Relaxed structures from a DFT study of the aqueous equilibrium [Si(OH)4] + C2H4O3 ⇌ [Si(C2H2O3)(OH)2(H2O)] + H2O; ligand, in any protonation state: glycolate

They can include metastable forms and fragments. Learned potentials proposed many of the starting structures.

A dissolved species (2 C, 6 H, 6 O and 1 Si atoms, singlet), relaxed in B3LYP-D4 in a continuum of water:
15
pbc="F F F"
Si -0.311 -0.913 -1.164
O -0.171 0.697 -0.898
C 0.483 1.368 0.149
C -0.063 0.994 1.513
O -0.869 0.104 1.71
O 0.458 1.745 2.478
H 1.567 1.155 0.158
H 0.361 2.453 0.01
O -1.691 -1.547 -0.563
O 1.044 -1.565 -0.519
O -0.469 -1.179 -2.765
H 0.112 1.466 3.347
H -1.857 -1.294 0.362
H 1.135 -2.528 -0.469
H 0.272 -0.954 -3.349

A dissolved species (2 C, 6 H, 6 O and 1 Si atoms, singlet), relaxed in B3LYP-D4 in a continuum of water:
15
pbc="F F F"
Si 0.122 0.67 -0.199
O 0.009 -0.591 0.887
C -0.223 -1.874 0.33
C -0.355 -1.716 -1.176
O -0.192 -0.464 -1.54
O -0.583 -2.631 -1.952
H -1.149 -2.314 0.735
H 0.614 -2.556 0.551
O 1.598 1.101 -0.779
O 0.413 1.825 1.356
O -1.165 1.657 -0.487
H -0.394 2.169 1.78
H -1.729 1.408 -1.234
H 2.056 1.834 -0.343
H 0.979 1.482 2.071

A dissolved species (2 C, 6 H, 6 O and 1 Si atoms, singlet), relaxed in B3LYP-D4 in a continuum of water:
15
pbc="F F F"
Si -1.454 -0.185 -0.339
O -0.318 -0.92 0.584
C 1.079 -0.924 0.441
C 1.679 0.467 0.525
O 1.028 1.494 0.567
O 3.007 0.434 0.526
H 1.519 -1.54 1.24
H 1.391 -1.361 -0.524
O -1.866 1.282 0.256
O -2.81 -1.091 -0.356
O -0.826 -0.141 -1.845
H 3.365 1.343 0.554
H -1.097 1.818 0.52
H -3.426 -1.042 0.39
H -1.272 0.365 -2.539

A dissolved species (2 C, 6 H, 6 O and 1 Si atoms, singlet), relaxed in B3LYP-D4 in a continuum of water:
15
pbc="F F F"
Si 1.436 0.237 0.391
O -0.079 0.499 0.96
C -1.299 0.441 0.268
C -1.546 -0.919 -0.367
O -0.728 -1.818 -0.373
O -2.728 -1.092 -0.955
H -2.12 0.651 0.971
H -1.349 1.197 -0.536
O 1.958 -1.291 0.629
O 2.499 1.108 1.269
O 1.366 0.672 -1.185
H -3.304 -0.309 -0.89
H 1.316 -1.963 0.341
H 2.452 2.075 1.239
H 2.126 0.51 -1.763

A dissolved species with 12 outer waters (2 C, 30 H, 18 O and 1 Si atoms, singlet), relaxed in B3LYP-D4 in a continuum of water:
51
pbc="F F F"
Si 0.277 0.171 -1.13
O 0.651 1.783 -1.145
C 1.342 2.502 -0.147
C 0.661 2.426 1.208
O -0.358 1.768 1.399
O 1.282 3.114 2.129
H 2.374 2.133 -0.025
H 1.399 3.559 -0.449
O -1.298 0 -0.69
O 1.241 -0.601 -0.083
O 0.443 -0.435 -2.623
H 0.821 3.061 3.05
H -1.546 0.499 0.107
H 2.054 -1.141 -0.353
H -0.034 0.005 -3.402
O -3.39 -0.04 -4.36
H -3.411 -0.525 -3.496
H -4.019 0.69 -4.255
O 0.175 3.064 4.442
H 0.155 2.155 4.849
H 0.661 3.622 5.069
O 3.226 -2.16 -0.688
H 3.075 -2.877 -0.033
H 2.886 -2.495 -1.553
O -0.785 0.798 -4.561
H -0.726 1.722 -4.222
H -1.742 0.551 -4.507
O 0.224 -2.484 1.655
H 0.521 -1.825 0.988
H 1.01 -3.058 1.762
O 1.981 -2.695 -3.086
H 2.522 -2.556 -3.879
H 1.421 -1.888 -3.014
O -0.924 -0.428 3.063
H -0.457 -1.21 2.678
H -0.649 0.332 2.508
O 2.641 -3.97 1.407
H 3.311 -3.964 2.11
H 2.531 -4.907 1.18
O 0.01 0.549 5.423
H 0.878 0.165 5.616
H -0.302 0.09 4.601
O -3.24 -1.428 -2.009
H -2.572 -0.933 -1.48
H -4.038 -1.44 -1.46
O -0.409 3.241 -3.281
H 0.014 2.818 -2.502
H 0.29 3.778 -3.686
O -3.478 -0.698 1.95
H -4.094 -0.232 2.534
H -2.602 -0.608 2.392

A dissolved species with 12 outer waters (2 C, 30 H, 18 O and 1 Si atoms, singlet), relaxed in B3LYP-D4 in a continuum of water:
51
pbc="F F F"
Si -0.314 -0.611 0.582
O -0.868 -1.837 1.581
C -1.383 -3.004 0.971
C -1.251 -2.833 -0.53
O -0.657 -1.718 -0.83
O -1.662 -3.641 -1.363
H -2.444 -3.151 1.233
H -0.819 -3.897 1.288
O 1.281 -0.52 0.122
O 0.003 0.409 2.055
O -1.341 0.561 0.004
H -0.779 0.666 2.652
H -1.711 0.417 -0.909
H 1.757 0.321 0.348
H 0.774 0.105 2.669
O -2.009 1.057 3.566
H -1.84 1.882 4.047
H -2.687 1.283 2.879
O -2.253 0.356 -2.521
H -2.173 -0.533 -2.967
H -3.151 0.67 -2.703
O 0.717 -1.781 -4.482
H 1.195 -2.622 -4.425
H 1.127 -1.201 -3.787
O 2.868 -2.207 1.716
H 2.4 -1.705 1.013
H 3.804 -2.177 1.468
O 3.457 1.931 3.022
H 3.175 2.714 3.519
H 3.089 2.051 2.114
O 0.013 2.952 -0.294
H -0.574 2.191 -0.074
H -0.404 3.736 0.093
O -1.915 -2.05 -3.718
H -0.979 -1.979 -4.031
H -1.862 -2.677 -2.965
O 2.424 1.927 0.476
H 1.609 2.431 0.226
H 3.063 2.098 -0.233
O -0.05 2.02 -2.977
H -0.002 2.498 -2.123
H -0.868 1.479 -2.898
O 1.964 -0.311 3.53
H 2.558 0.476 3.442
H 2.394 -1.02 2.995
O -3.585 1.421 1.387
H -3.77 2.339 1.14
H -2.814 1.156 0.833
O 1.749 -0.057 -2.647
H 1.594 -0.334 -1.719
H 1.147 0.717 -2.772
